Relaxed structures: amorphous As27Si19Ge14Te32.8Se7.2

A learned potential made each cell by melting and quenching, and set its density. DFT then relaxed only the atoms.

A cell of the glass (As22Ge11Se6Si15Te26), relaxed in r2SCAN-D3:
80
Lattice="13.4758 0 0 0 13.4758 0 0 0 13.4758" pbc="T T T"
Te 6.32 0.692 0.206
Si 13.344 10.791 0.234
Te 1.848 12.385 0.619
Ge 12.433 1.79 0.771
As 10.704 0.002 0.952
Se 0.596 4.887 1.358
As 11.973 8.017 1.434
As 10.209 4.958 1.571
Te 7.576 7.066 1.616
Te 8.361 3.06 1.743
Si 3.982 6.556 1.845
As 8.774 10.89 1.988
Si 12.444 10.266 2.309
As 5.122 0.493 2.421
Te 2.306 8.305 2.388
Si 13.043 3.192 2.631
Si 0.253 6.836 2.575
Te 4.995 11.393 2.863
As 10.796 11.925 2.899
As 5.577 7.895 3.026
Ge 9.409 8.673 3.086
Te 4.06 4.479 3.398
As 11.151 4.121 3.73
As 9.697 2.065 3.792
Si 7.31 11.176 3.833
Se 0.269 10.399 4.143
Te 1.16 2.129 4.261
Si 5.604 6.161 4.7
Si 1.984 4.404 4.998
Te 8.044 5.566 5.142
Te 0.315 6.297 5.054
Te 7.762 9.077 5.203
Se 8.027 12.886 5.225
Si 8.242 3.061 5.443
Se 6.05 2.43 5.523
Ge 11.643 10.629 5.553
Te 12.289 13.209 6.258
Si 6.266 0.315 6.404
Te 3.825 13.334 6.517
Te 4.22 6.79 6.718
As 3.31 4.34 6.988
Te 13.043 9.078 7.354
Te 9.252 2.577 7.741
Se 13.021 4.041 7.711
Te 6.126 10.395 8.057
Ge 3.494 11.224 8.159
Te 9.88 6.331 8.281
Ge 7.361 0.975 8.483
As 9.549 11.557 8.571
Si 11.695 12.767 8.591
Si 1.584 4.536 8.662
Ge 11.453 8.199 9.183
Te 5.41 2.612 9.503
Te 0.181 11.458 9.688
As 1.683 2.374 9.781
Ge 12.799 2.94 9.824
Te 6.556 5.085 9.902
Te 1.836 6.706 9.907
As 11.214 1.098 10.122
As 8.31 13.021 10.225
Si 6.434 11.539 10.252
As 10.195 9.985 10.362
As 8.135 8.653 10.46
Ge 9.665 5.16 10.663
Te 4.027 12.305 10.706
Ge 12.921 7.201 11.019
As 12.069 4.812 11.363
Ge 12.848 13.256 11.39
Ge 4.521 1.278 11.8
Se 9.104 3.229 12.115
Te 4.797 8.856 12.115
As 7.048 10.183 12.114
As 2.328 2.54 12.159
Te 9.538 7.26 12.238
As 6.204 6.711 12.529
As 11.432 11.851 12.754
Si 0.793 0.879 12.945
As 0.312 8.386 13.144
Te 4.131 5.286 13.163
Si 11.105 3.607 13.263

A cell of the glass (As22Ge11Se6Si16Te27), relaxed in r2SCAN-D3:
82
Lattice="13.5915 0 0 0 13.5915 0 0 0 13.5915" pbc="T T T"
Te 1.395 0.158 0.32
Te 4.882 12.564 0.48
Si 5.728 5.591 0.638
Te 0.142 8.169 0.831
Te 8.445 12.752 0.866
Ge 11.094 12.828 0.96
As 12.625 3.181 1.231
Te 10.835 6.513 1.396
Te 2.363 9.701 1.522
Te 8.6 3.025 1.769
Te 8.047 8.845 1.841
As 12.164 10.905 2.212
Si 10.741 4.15 2.333
Ge 7.896 11.191 2.833
As 5.55 5.943 3.04
Se 4.687 2.012 3.523
As 5.965 8.401 3.466
Ge 6.772 0.687 3.563
As 0.317 11.903 3.641
Te 10.504 0.696 3.891
As 7.653 4.932 3.996
Te 5.682 11.771 4.039
Te 0.039 7.84 4.347
Si 11.217 10.303 4.337
Te 0.746 1.908 4.739
As 9.603 11.938 4.722
Ge 5.815 3.555 4.906
Te 10.783 4.316 4.914
Si 12.734 13.587 4.891
As 2.525 5.204 4.965
Te 10.155 8.114 4.971
Ge 7.546 8.264 5.526
As 13.282 10.334 5.515
Si 2.185 7.417 5.763
Te 3.964 9 5.942
Te 7.258 1.646 6.293
As 12.816 3.303 6.321
Se 7.568 6.016 6.279
As 4.456 4.838 6.493
Si 0.825 5.059 6.64
Ge 9.975 1.697 7.068
As 0.167 7.282 7.07
Ge 9.716 12.742 7.093
Te 12.388 12.792 7.326
As 3.396 2.766 7.392
Te 5.179 12.104 8.009
Te 7.393 9.1 8.136
Si 6.286 0.713 8.459
Ge 1.985 4.336 8.611
Si 9.158 10.944 8.594
Te 11.181 9.581 8.987
Te 1.977 0.126 9.164
Si 4.827 2.349 9.207
Ge 9.441 7.498 9.231
As 5.716 6.217 9.418
Se 9.863 1.889 9.566
Ge 12.069 5.077 9.617
As 6.48 3.921 9.778
Si 8.046 0.642 10.012
Te 3.14 6.307 9.952
Ge 0.021 1.4 10.284
As 0.466 3.715 10.41
Se 8.449 12.024 10.534
Te 13.402 7.233 10.562
As 5.366 11.427 10.6
As 3.42 1.462 10.928
Te 2.842 10.571 11.135
Te 8.362 8.613 11.474
Si 6.57 6.858 11.616
Se 10.832 4.471 11.653
Si 5.098 13.531 11.731
As 7.113 1.201 12.136
Si 6.37 3.502 12.091
Te 11.852 11.768 12.144
Si 12.976 0.365 12.388
As 0.711 6.129 12.797
As 7.73 5.22 12.986
Te 4.765 7.688 13.185
Si 12.18 5.082 13.374
Si 2.643 11.561 13.417
As 11.274 1.583 13.501
Se 4.568 3.687 13.521

A cell of the glass (As22Ge12Se6Si15Te27), relaxed in r2SCAN-D3:
82
Lattice="13.5933 0 0 0 13.5933 0 0 0 13.5933" pbc="T T T"
Si 0.708 10.091 0.151
Si 1.822 13.016 0.316
Te 8.028 9.213 0.456
Te 2.774 10.922 1.345
Te 12.57 8.813 1.444
As 7.876 5.291 1.551
As 5.895 1.23 1.801
Te 11.764 5.001 1.935
Si 6.927 7.437 1.923
Te 2.195 1.244 2.026
As 8.367 0.764 2.146
Te 4.364 7.366 2.058
Ge 0.345 6.661 2.269
Te 8.405 11.817 2.886
Te 5.479 3.376 3.208
Si 9.596 5.539 3.214
Ge 12.836 2.919 3.629
Te 1.956 4.088 4.191
As 7.168 8.1 4.224
Si 8.772 1.517 4.364
As 9.541 7.586 4.546
As 10.398 11.562 4.541
Te 4.414 11.983 4.512
Ge 2.418 0.288 4.604
Si 9.28 3.8 4.747
Si 3.832 2.28 4.852
As 0.186 10.737 4.866
Te 10.976 0.486 5.061
Se 3.085 8.154 5.143
As 6.035 6.14 5.339
As 12.846 8.439 5.261
Se 7.027 0.433 5.383
Ge 2.565 10.455 5.608
Te 11.584 3.871 5.838
Si 1.219 7.516 6.27
As 7.804 4.711 6.396
Te 1.298 5.046 6.742
As 9.48 6.449 6.845
Te 9.2 10.899 6.847
Ge 5.544 11.29 7.125
Te 13.295 12.009 7.084
Te 4.673 2.867 7.185
Se 5.729 7.567 7.285
Si 6.698 1.198 7.52
As 12.068 8.278 7.63
Si 11.467 10.569 7.987
Te 3.02 11.078 8.059
Si 7.74 7.265 8.298
As 0.825 8.357 8.473
Te 8.777 2.184 8.573
Se 5.975 13.116 8.8
Te 0.832 1.939 8.948
Ge 10.449 13.582 8.862
As 0.762 6.093 9.56
As 3.191 6.442 9.618
Se 7.507 5.409 9.702
Te 8.249 9.322 9.697
Si 12.537 0.756 10.2
Si 11.468 10.961 10.348
Te 4.179 4.033 10.412
Te 11.314 4.437 10.51
As 13.529 12.162 10.832
Se 9.702 12.285 10.911
Te 11.181 8.369 11.089
Ge 2.125 2.401 11.187
Te 4.928 9.843 11.489
Ge 13.522 7.198 11.628
As 1.303 9.193 11.621
Ge 3.331 7.862 11.676
Si 7.169 6.18 11.831
Si 7.003 8.518 11.828
Te 3.2 0.092 11.874
Ge 12.373 2.506 11.876
As 9.153 3.611 11.929
Ge 5.339 4.746 12.692
Te 6.433 2.339 13.033
As 9.154 5.825 13.106
As 0.825 3.176 13.155
As 13.214 12.205 13.3
Te 10.441 1.971 13.526
As 1.014 5.671 13.45
Ge 3.51 6.232 13.502

A cell of the glass (As22Ge11Se6Si16Te27), relaxed in r2SCAN-D3:
82
Lattice="13.5915 0 0 0 13.5915 0 0 0 13.5915" pbc="T T T"
Si 1.663 1.036 0.518
Te 6.95 3.615 0.956
Te 0.443 5.639 1.021
As 2.579 11.124 0.953
Ge 6.097 1.194 1.114
Te 11.414 2.633 1.235
Te 13.132 9.43 1.284
Te 6.439 9.695 1.354
Te 4.09 6.376 1.5
Si 11.005 10.701 1.57
Te 7.999 13.153 1.667
Se 10.123 6.365 1.841
Si 11.885 4.921 2.148
As 2.511 13.271 2.2
Te 0.734 2.496 2.283
Si 4.19 10.066 2.345
Se 11.847 12.536 2.709
Si 4.515 0.787 2.912
As 6.31 6.204 2.93
As 3.038 8.162 3.186
Se 3.786 2.98 3.386
Te 9.555 9.756 3.424
Si 5.473 4.312 4.24
Si 4.495 11.224 4.369
Si 12.306 4.685 4.491
Si 4.941 7.499 4.457
Si 10.656 11.724 4.494
As 5.565 13.244 4.623
Te 0.963 5.741 5.074
Te 2.028 10.782 5.13
Te 12.495 2.284 5.246
Se 7.157 3.077 5.153
Te 9.002 13.312 5.527
Te 10.37 5.833 5.636
Te 5.945 9.494 5.638
As 4.362 5.656 5.885
Se 11.976 11.301 6.355
Se 2.189 0.665 6.947
As 10.482 2.404 6.895
As 6.355 6.02 7.275
As 1.098 4.413 7.365
Ge 2.386 11.98 7.37
As 7.102 3.669 7.478
Si 10.47 12.638 7.472
Te 2.38 8.229 7.892
As 10.558 4.646 7.952
As 11.413 0.9 8.633
Si 12.784 5.268 8.568
Si 2.656 5.789 8.619
Ge 3.953 0.9 8.69
Te 12.187 7.77 8.693
Te 4.616 11.685 8.66
Ge 4.969 3.226 8.77
Ge 4.915 8.817 8.87
Te 9.141 11.255 9.106
As 4.944 5.836 9.323
As 7.603 13.407 9.349
Te 0.382 11.235 9.411
Si 0.677 8.669 9.737
As 9.308 1.593 9.829
As 2.029 1.14 10.279
Te 6.549 2.773 10.907
Te 13.086 4.261 10.864
Ge 1.738 5.53 10.865
Ge 1.819 12.49 11.308
As 6.861 12.468 11.48
Te 9.355 5.107 11.576
Te 4.367 9.015 11.615
As 1.36 7.827 11.872
As 10.105 1.145 12.066
As 5.443 0.861 12.29
Si 3.045 1.741 12.284
Te 3.513 4.24 12.354
Te 8.938 8.921 12.378
As 3.859 11.512 12.498
As 10.39 11.104 12.85
Si 8.767 12.941 12.882
Te 13.505 13.211 12.958
Ge 10.447 6.91 13.086
Ge 12.873 7.484 13.167
Ge 9.286 3.148 13.355
Ge 5.98 7.619 13.393

A cell of the glass (As22Ge12Se5Si15Te26), relaxed in r2SCAN-D3:
80
Lattice="13.4645 0 0 0 13.4645 0 0 0 13.4645" pbc="T T T"
As 12.981 0.522 0.243
Si 6.083 6.394 0.243
Se 7.897 4.904 0.375
As 7.073 8.593 0.508
As 3.129 8.351 0.633
Se 13.037 6.356 0.747
Si 0.782 12.017 0.773
Te 10.559 13.324 0.848
Te 4.643 2.543 0.94
Si 3.106 4.599 0.992
Te 12.79 10.047 1.432
Si 0.917 8.07 1.549
Si 6.911 3.399 1.704
As 4.305 6.458 1.906
Te 7.653 1.06 2.218
Te 8.991 7.966 2.224
Si 0.404 1.404 2.33
Te 10.943 3.485 2.446
Ge 1.398 3.63 2.48
Si 12.944 5.076 2.667
Te 2.135 13.036 2.679
Ge 11.263 12.86 3.466
Ge 7.749 11.619 3.629
Ge 5.392 1.686 3.678
As 1.491 7.485 3.801
As 12.217 1.74 4.026
Te 6.611 4.326 4.033
Si 8.538 9.394 4.329
As 2.711 3.87 4.577
As 12.828 6.489 4.569
As 4.886 9.189 4.606
Ge 9.061 3.143 4.74
Se 1.268 9.608 4.889
Te 5.359 11.772 4.876
As 9.189 13.121 4.981
Te 10.807 9.326 5.507
Ge 0.96 5.11 5.834
Te 2.398 1.639 5.908
Te 6.93 8.248 5.952
Te 9.725 5.37 6.175
Si 3.08 9.047 6.192
Se 12.885 12.851 6.261
Ge 10.613 11.754 6.596
Te 6.478 2.125 6.932
As 13.169 3.44 7.386
Te 2.561 6.75 7.37
Si 12.602 1.052 7.754
Te 5.064 4.322 7.769
Te 10.061 1.638 7.97
Si 10.938 4.175 7.983
Ge 2.986 2.797 8.229
Te 3.087 10.567 8.183
Te 6.991 11.924 8.272
As 0.487 10.266 8.488
Ge 0.148 7.636 8.59
As 10.544 10.654 9.031
Ge 6.12 0.752 9.126
As 1.118 4.074 9.254
As 8.254 7.91 9.626
As 10.802 7.654 9.695
Te 3.604 0.835 9.811
Te 13.432 0.334 9.956
Si 8.851 12.001 9.958
Te 8.095 5.311 10.144
Si 10.627 5.252 10.06
As 9.815 0.709 10.541
Te 4.671 7.782 10.475
Si 0.409 10.036 10.849
Te 7.493 1.723 11.107
As 0.5 7.697 11.137
Ge 0.53 2.655 11.289
As 11.658 10.805 11.373
As 5.245 5.455 11.65
Te 11.588 3.82 11.861
Ge 8.499 8.898 11.914
Si 2.642 7.32 11.975
Se 8.038 11.285 11.971
As 2.837 4.967 12.125
As 10.957 8.505 12.055
Te 2.183 11.309 12.222

A cell of the glass (As22Ge11Se6Si16Te27), relaxed in r2SCAN-D3:
82
Lattice="13.5915 0 0 0 13.5915 0 0 0 13.5915" pbc="T T T"
Si 3.734 1.144 0.076
Te 2.811 7.722 0.312
Ge 6.906 13.112 0.326
Te 13.354 9.68 0.382
Ge 11.324 7.894 0.537
Te 1.309 1.094 0.633
As 7.237 1.941 0.745
As 10.25 3.962 0.901
Te 12.724 4.847 1.053
Si 6.358 7.296 1.098
Se 6.172 9.573 1.282
Te 4.968 2.395 1.93
As 10.715 1.844 2.166
As 4.339 6.578 2.153
Se 8.25 6.592 2.231
Te 8.165 12.193 2.41
Si 8.458 1.113 2.695
Si 4.816 8.774 2.977
Te 2.653 10.065 3.126
Te 11.36 8.78 3.214
Si 12.66 5.087 3.585
Te 0.935 3.565 4.202
Te 2.137 0.222 4.361
Si 7.838 7.158 4.444
As 13.076 7.253 4.515
As 10.666 4.325 4.602
As 6.173 8.769 4.919
Te 7.907 1.574 5.107
Si 3.072 11.588 5.099
Ge 5.101 1.699 5.244
Te 11.606 0.243 5.36
As 4.062 4.041 5.488
Se 7.6 5.174 5.545
As 9.637 8.281 5.611
Si 11.131 6.441 5.692
Te 5.483 11.903 5.658
Ge 0.475 0.498 6.332
As 4.482 7.62 6.279
Si 5.579 5.502 6.495
Ge 0.406 2.98 6.712
As 11.492 3.428 6.79
As 2.224 10.642 7.118
Te 8.747 11.506 7.185
Ge 10.967 12.711 7.607
As 4.237 1.084 7.654
Si 3.826 3.422 7.749
Se 11.475 5.634 7.813
Si 4.523 10.848 7.81
Te 12.584 8.968 8.035
Ge 9.354 2.311 8.163
Te 8.489 7.714 8.152
As 1.105 12.548 8.188
Te 1.577 6.426 8.269
As 5.214 8.607 8.457
As 6.4 0.529 8.59
Si 12.65 11.398 8.657
As 1.671 3.812 8.756
Te 5.605 4.788 8.936
Si 8.736 9.978 9.201
Se 10.791 0.755 9.299
As 5.227 12.175 9.649
Ge 3.281 7.734 9.786
Te 2.428 0.723 10.395
As 12.045 8.044 10.43
As 6.833 10.582 10.644
Te 8.809 3.411 10.699
Si 10.504 9.852 10.814
Te 2.256 9.993 10.758
As 12.156 11.638 10.938
Ge 6.78 1.508 10.977
Te 12.75 3.479 11.26
Si 13.434 9.705 11.494
As 4.098 2.383 11.626
Te 8.199 12.653 11.604
Ge 0.073 0.887 11.795
Ge 4.034 6.546 11.902
Te 6.623 6.505 12.317
Si 10.676 2.787 12.414
Te 2.628 4.413 12.367
Te 9.339 9.568 13.013
Te 10.704 0.459 13.493
Se 4.587 12.6 13.586
